Relaxed surfaces of CO2 (Pa-3)

Miller indices refer to the conventional cell with roughly a = 5.5 Å. A slab's termination, or an adsorbate's site, needn't be the most stable one. Unless it was free, the lattice is the bulk crystal's, which may come from another functional.

A (100) slab (8 C and 16 O atoms), relaxed in r2SCAN:
24
Lattice="5.5784 0 0 0 5.5784 0 0 0 22.7273" pbc="T T F"
O 3.462 2.056 6.53
O 4.906 4.846 6.53
C 5.541 0.004 7.159
C 2.827 2.793 7.159
O 0.61 0.744 7.779
O 2.179 3.533 7.779
O 3.451 0.678 9.311
O 4.917 3.467 9.311
C 0.007 2.784 9.969
C 2.783 5.573 9.969
O 0.676 2.102 10.627
O 2.113 4.891 10.627
O 3.465 2.102 12.1
O 4.903 4.891 12.1
C 2.796 2.784 12.758
C 5.572 5.573 12.758
O 0.662 0.678 13.416
O 2.127 3.467 13.416
O 3.4 0.744 14.948
O 4.968 3.533 14.948
C 2.752 0.004 15.568
C 0.037 2.793 15.568
O 0.672 2.056 16.197
O 2.117 4.846 16.197

A (111) slab (16 C and 32 O atoms), relaxed in r2SCAN:
48
Lattice="7.889 0 0 3.9445 6.8321 0 0 0 25.0024" pbc="T T F"
O 0 0 6.455
O 6.942 2.917 7.34
O 9.781 4.554 7.34
O 6.944 6.194 7.34
C 0 0 7.612
C 5.945 3.406 7.673
C 9.855 3.446 7.673
C 7.866 6.812 7.673
O 4.846 0.606 7.992
O 2.047 2.332 7.992
O 4.941 3.894 7.992
O 0 0 8.776
O 7.889 4.555 9.782
O 2.914 0.591 10.478
O 5.921 2.228 10.478
O 2.999 4.013 10.478
C 1.967 1.136 10.868
C 5.922 1.136 10.868
C 3.945 4.561 10.868
C 7.889 4.555 10.941
O 5.923 0.043 11.26
O 1.021 1.681 11.26
O 4.89 5.108 11.26
O 7.889 4.555 12.102
O 3.945 2.277 12.901
O 6.943 1.725 13.743
O 10.813 5.151 13.743
O 5.911 6.789 13.743
C 3.945 2.277 14.061
C 7.889 2.271 14.134
C 5.911 5.697 14.134
C 9.867 5.697 14.134
O 8.834 2.819 14.525
O 5.913 4.604 14.525
O 8.92 6.241 14.525
O 3.945 2.277 15.221
O 0 0 16.226
O 6.893 2.938 17.01
O 9.787 4.5 17.01
O 6.987 6.226 17.01
C 3.967 0.02 17.329
C 1.978 3.386 17.329
C 5.888 3.426 17.329
C 0 0 17.39
O 4.89 0.638 17.663
O 2.052 2.279 17.663
O 4.892 3.915 17.663
O 0 0 18.548

A (201) slab (20 C and 40 O atoms), relaxed in r2SCAN:
60
Lattice="5.5784 0 0 0 12.4737 0 0 0 26.0437" pbc="T T F"
O 4.702 2.166 6.489
O 3.595 9.511 7.156
C 5.439 2.488 7.322
C 2.89 8.647 7.476
O 3.452 4.73 7.76
O 2.177 7.783 7.778
O 0.614 2.808 8.15
O 4.903 12.15 8.414
C 2.802 4.993 8.682
C 5.555 11.225 8.666
O 0.641 10.303 8.905
O 4.919 7.186 9.035
O 3.456 2.194 9.626
O 2.144 5.255 9.603
C 2.789 1.271 9.846
C 0.019 7.492 9.923
O 2.121 0.346 10.059
O 3.461 9.683 10.26
O 0.698 7.799 10.814
O 4.937 4.646 10.866
C 0.024 3.733 11.128
C 2.79 10.001 11.151
O 0.688 2.818 11.392
O 4.903 12.177 11.506
O 2.118 10.323 12.04
O 3.466 7.126 12.102
C 5.575 0.011 12.401
C 2.793 6.231 12.406
O 3.458 2.175 12.749
O 2.121 5.335 12.711
O 0.669 0.319 13.294
O 4.91 9.633 13.333
C 2.785 2.484 13.643
C 0.004 8.738 13.638
O 0.677 7.843 13.941
O 4.907 4.645 14.004
O 2.114 2.791 14.537
O 3.477 12.151 14.652
C 0.001 4.967 14.893
C 2.813 11.236 14.915
O 3.488 7.169 15.23
O 2.148 10.323 15.178
O 0.672 5.286 15.784
O 4.91 2.149 15.984
C 2.808 7.476 16.12
C 0 1.224 16.197
O 0.667 0.301 16.417
O 4.933 9.713 16.441
O 2.13 7.782 17.009
O 3.43 4.665 17.139
C 2.766 3.744 17.378
C 0.013 9.975 17.361
O 2.114 2.818 17.629
O 3.403 12.161 17.894
O 4.966 7.186 18.265
O 0.663 10.239 18.284
C 0.101 6.321 18.567
C 2.65 0.007 18.722
O 0.806 5.457 18.887
O 1.913 0.328 19.554

A (210) slab (20 C and 40 O atoms), relaxed in r2SCAN:
60
Lattice="5.5784 0 0 0 12.4737 0 0 0 27.291" pbc="T T F"
O 4.875 10.114 6.542
C 5.574 9.875 7.433
O 0.638 0.254 8.343
O 0.708 9.624 8.318
O 2.028 6.602 8.364
C 5.556 1.158 8.647
C 2.772 7.438 8.664
O 4.902 2.073 8.935
O 3.516 8.283 8.95
O 4.808 5.325 8.999
O 3.487 11.489 9.029
C 5.559 4.996 9.817
C 2.798 11.216 9.921
O 0.736 4.658 10.634
O 2.146 1.656 10.733
O 2.11 10.942 10.815
O 0.676 7.826 10.899
C 2.828 2.52 11.102
C 5.575 8.724 11.178
O 4.922 0.301 11.5
O 3.509 3.385 11.465
O 3.473 6.539 11.519
O 4.896 9.622 11.457
C 0.011 0.007 12.403
C 2.779 6.228 12.395
O 0.686 2.858 13.3
O 2.085 5.916 13.271
O 0.679 12.187 13.305
O 2.123 9.085 13.366
C 0.01 3.747 13.613
C 2.799 9.974 13.678
O 4.912 4.637 13.925
O 3.468 1.534 13.986
O 4.874 7.805 14.02
O 3.476 10.863 13.991
C 2.8 1.241 14.888
C 5.568 7.493 14.896
O 2.133 0.946 15.791
O 2.107 4.099 15.834
O 0.683 7.182 15.772
O 0.72 10.336 15.826
C 2.786 4.997 16.113
C 0.038 11.201 16.189
O 3.466 5.895 16.392
O 4.899 2.779 16.476
O 4.935 12.065 16.558
O 3.525 9.063 16.657
C 0.009 2.505 17.37
C 2.77 8.725 17.474
O 0.697 2.232 18.262
O 0.727 5.438 18.341
O 2.019 8.396 18.292
O 2.113 11.648 18.356
C 2.767 0.09 18.644
C 5.561 6.283 18.627
O 3.427 0.994 18.948
O 4.818 7.12 18.927
O 3.497 4.097 18.973
C 2.785 3.846 19.858
O 2.086 3.607 20.749
